Relaxed crystal structures

Pt(CH5N)2(C5H6ON3)2·4H2O (P-1), relaxed in r2SCAN+rVV10:
{"group": "P-1", "cell": {"a": 6.9, "b": 7.515, "c": 9.04, "alpha": 86.6, "beta": 86.17, "gamma": 86.08}, "sites": [["Pt", "1a", 0, 0, 0], ["C", "2i", 0.1447, 0.1231, 0.2814], ["C", "2i", 0.1619, 0.4311, 0.2998], ["C", "2i", 0.2165, 0.0913, 0.4269], ["C", "2i", 0.2567, 0.2326, 0.5025], ["C", "2i", 0.2631, 0.5573, 0.5247], ["C", "2i", 0.3444, 0.847, 0.808], ["O", "2i", 0.1372, 0.5907, 0.2493], ["O", "2i", 0.1871, 0.4247, 0.925], ["O", "2i", 0.4936, 0.7439, 0.1997], ["N", "2i", 0.0952, 0.9917, 0.205], ["N", "2i", 0.125, 0.2936, 0.2219], ["N", "2i", 0.2286, 0.8178, 0.9496], ["N", "2i", 0.2293, 0.4031, 0.4418], ["H", "2i", 0.0724, 0.4101, 0.8698], ["H", "2i", 0.1163, 0.8689, 0.2569], ["H", "2i", 0.1344, 0.6497, 0.5265], ["H", "2i", 0.1579, 0.3673, 0.0247], ["H", "2i", 0.1803, 0.6915, 0.952], ["H", "2i", 0.2388, 0.9567, 0.4745], ["H", "2i", 0.2489, 0.8508, 0.7167], ["H", "2i", 0.2941, 0.5112, 0.6375], ["H", "2i", 0.3215, 0.8161, 0.0335], ["H", "2i", 0.3128, 0.2202, 0.6122], ["H", "2i", 0.3845, 0.6287, 0.4727], ["H", "2i", 0.4136, 0.973, 0.8068], ["H", "2i", 0.3956, 0.3245, 0.8495], ["H", "2i", 0.3853, 0.6674, 0.2166], ["H", "2i", 0.4564, 0.7378, 0.7948]]}

K2Pt(CN)6 (P-31m), relaxed in r2SCAN+rVV10:
{"group": "P-31m", "cell": {"a": 7.328, "c": 6.683}, "sites": [["K", "2c", "1/3", "2/3", 0], ["Pt", "1b", 0, 0, 0.5], ["C", "6k", 0.2237, 0, 0.3262], ["N", "6k", 0.3518, 0, 0.2252]]}

PtC8S4F12 (P21/c), relaxed in r2SCAN+rVV10:
{"group": "P2_1/c", "cell": {"a": 4.849, "b": 15.093, "c": 9.754, "beta": 100.54}, "sites": [["Pt", "2a", 0, 0, 0], ["C", "4e", 0.2936, 0.0722, 0.6382], ["C", "4e", 0.3551, 0.6504, 0.6702], ["C", "4e", 0.4484, 0.7433, 0.7171], ["C", "4e", 0.4717, 0.5741, 0.7352], ["S", "4e", 0.0899, 0.6452, 0.5306], ["S", "4e", 0.3492, 0.0273, 0.1796], ["F", "4e", 0.0938, 0.1327, 0.6459], ["F", "4e", 0.1686, -0.0073, 0.626], ["F", "4e", 0.2568, 0.6964, 0.1632], ["F", "4e", 0.3097, 0.2342, 0.322], ["F", "4e", 0.3909, 0.0875, 0.5202], ["F", "4e", 0.4874, 0.7492, 0.3568]]}

PtC6N4H12Cl2 (P-1), relaxed in r2SCAN+rVV10:
{"group": "P-1", "cell": {"a": 5.398, "b": 7.2, "c": 7.605, "alpha": 115.34, "beta": 91.81, "gamma": 93.73}, "sites": [["Pt", "1a", 0, 0, 0], ["C", "2i", 0.3111, 0.1831, 0.7674], ["C", "2i", 0.3111, 0.2122, 0.4682], ["C", "2i", 0.3283, 0.6331, 0.281], ["N", "2i", 0.189, 0.1299, 0.8632], ["N", "2i", 0.4391, 0.2324, 0.6497], ["H", "2i", 0.2238, 0.3527, 0.4908], ["H", "2i", 0.2417, 0.6498, 0.1579], ["H", "2i", 0.1699, 0.0823, 0.417], ["H", "2i", 0.2059, 0.6799, 0.4013], ["H", "2i", 0.3642, 0.4723, 0.2367], ["H", "2i", 0.448, 0.1833, 0.359], ["Cl", "2i", 0.1844, 0.6995, 0.8286]]}

PtC2O4N3H8Cl2 (P-1), relaxed in r2SCAN+rVV10:
{"group": "P-1", "cell": {"a": 10.171, "b": 10.401, "c": 10.545, "alpha": 93.69, "beta": 119.22, "gamma": 115.52}, "sites": [["Pt", "2i", 0.224, 0.3093, 0.179], ["Pt", "2i", 0.2834, 0.8253, 0.6638], ["C", "2i", 0.096, 0.4415, 0.3104], ["C", "2i", 0.1074, 0.5476, 0.4073], ["C", "2i", 0.3954, 0.5949, 0.4211], ["C", "2i", 0.4068, 0.7002, 0.519], ["O", "2i", 0.1025, 0.3156, 0.7287], ["O", "2i", 0.1223, 0.671, 0.1362], ["O", "2i", 0.1387, 0.1344, 0.6272], ["O", "2i", 0.2342, 0.8718, 0.0522], ["O", "2i", 0.2997, 0.3911, 0.6505], ["O", "2i", 0.3485, 0.9214, 0.318], ["O", "2i", 0.3726, 0.3232, 0.8751], ["O", "2i", 0.414, 0.7792, 0.2007], ["N", "2i", 0.2184, 0.1549, 0.0434], ["N", "2i", 0.2377, 0.9469, 0.5205], ["N", "2i", 0.2399, 0.4646, 0.3171], ["N", "2i", 0.2629, 0.6767, 0.513], ["N", "2i", 0.2883, 0.4556, 0.0702], ["N", "2i", 0.2997, 0.9733, 0.8158], ["H", "2i", -0.0105, 0.5302, 0.3966], ["H", "2i", 0.0298, 0.6616, 0.7751], ["H", "2i", 0.1078, 0.1036, 0.9315], ["H", "2i", 0.12, 0.9398, 0.4799], ["H", "2i", 0.1849, 0.4123, 0.956], ["H", "2i", 0.1887, 0.9795, 0.7626], ["H", "2i", 0.2185, 0.0685, 0.0843], ["H", "2i", 0.2377, 0.9136, 0.4274], ["H", "2i", 0.3165, 0.561, 0.1163], ["H", "2i", 0.3367, 0.0584, 0.5813], ["H", "2i", 0.3096, 0.9384, 0.9067], ["H", "2i", 0.3281, 0.2052, 0.0409], ["H", "2i", 0.3963, 0.4734, 0.0727], ["H", "2i", 0.4068, 0.0809, 0.8593], ["H", "2i", 0.5116, 0.6151, 0.4254], ["H", "2i", 0.4683, 0.1948, 0.3981], ["Cl", "2i", 0.1345, 0.1333, 0.2882], ["Cl", "2i", 0.2289, 0.2926, 0.7195], ["Cl", "2i", 0.2778, 0.8101, 0.1762], ["Cl", "2i", 0.3546, 0.7082, 0.8437]]}

PtC2O4N3H8Cl2 (P-1), relaxed in r2SCAN+rVV10:
{"group": "P-1", "cell": {"a": 6.208, "b": 5.879, "c": 13.696, "alpha": 90.81, "beta": 81.44, "gamma": 115.56}, "sites": [["Pt", "2i", 0.9257, 0.4957, 0.2838], ["O", "2i", 0.8813, 0.309, 0.153], ["O", "2i", 0.2057, 0.225, 0.1406], ["O", "2i", 0.1438, 0.734, 0.4444], ["O", "2i", 0.7987, 0.7407, 0.4467], ["C", "2i", 1.0223, 0.2139, 0.111], ["C", "2i", 0.9485, 0.0932, 0.0157], ["N", "2i", 0.9583, 0.6844, 0.4098], ["N", "2i", 0.25, 0.7739, 0.2116], ["N", "2i", 0.1037, 0.3109, 0.3367], ["H", "2i", 1.0165, 0.2492, 0.9593], ["H", "2i", 0.7517, 1.0048, 0.0232], ["H", "2i", 0.3331, 0.689, 0.1648], ["H", "2i", 0.1821, 0.2538, 0.2759], ["H", "2i", 0.3666, 0.8713, 0.2596], ["H", "2i", 0.2333, 0.4265, 0.3757], ["H", "2i", 0.222, 0.9046, 0.1727], ["H", "2i", 0.9813, 0.161, 0.3826], ["Cl", "2i", 0.7202, 0.7025, 0.2265], ["Cl", "2i", 0.5686, 0.1808, 0.3624]]}

PtC4O2N2H10Cl2 (P-1), relaxed in r2SCAN+rVV10:
{"group": "P-1", "cell": {"a": 3.906, "b": 6.787, "c": 8.593, "alpha": 76.7, "beta": 83.72, "gamma": 79.06}, "sites": [["N", "2i", 0.171, 0.8996, 0.8005], ["H", "2i", 0.0648, 0.7938, 0.5101], ["H", "2i", 0.0604, 0.3473, 0.1482], ["H", "2i", 0.1642, 0.5313, 0.6098], ["H", "2i", 0.4872, 0.6941, 0.5738], ["H", "2i", 0.4401, 0.1128, 0.7399], ["Pt", "1a", 0, 0, 0], ["C", "2i", 0.0987, 0.742, 0.7614], ["C", "2i", 0.2113, 0.6855, 0.6052], ["O", "2i", 0.3666, 0.0169, 0.6845], ["Cl", "2i", 0.3039, 0.706, 0.1523]]}

PtC4O2N2H10Cl2 (P-1), relaxed in r2SCAN+rVV10:
{"group": "P-1", "cell": {"a": 3.825, "b": 6.023, "c": 9.456, "alpha": 80.85, "beta": 84.91, "gamma": 80.01}, "sites": [["Pt", "1a", 0, 0, 0], ["N", "2i", 0.9527, 0.1938, 0.1566], ["C", "2i", 0.8042, 0.1569, 0.2837], ["C", "2i", 0.7995, 0.3047, 0.3956], ["O", "2i", 0.6411, 0.9792, 0.3267], ["H", "2i", 0.6271, 0.8941, 0.2471], ["H", "2i", 0.0555, 0.3419, 0.1355], ["H", "2i", 0.9067, 0.4591, 0.3516], ["H", "2i", 0.9551, 0.2103, 0.4839], ["H", "2i", 0.5274, 0.3474, 0.4394], ["Cl", "2i", 0.2942, 0.6904, 0.1455]]}
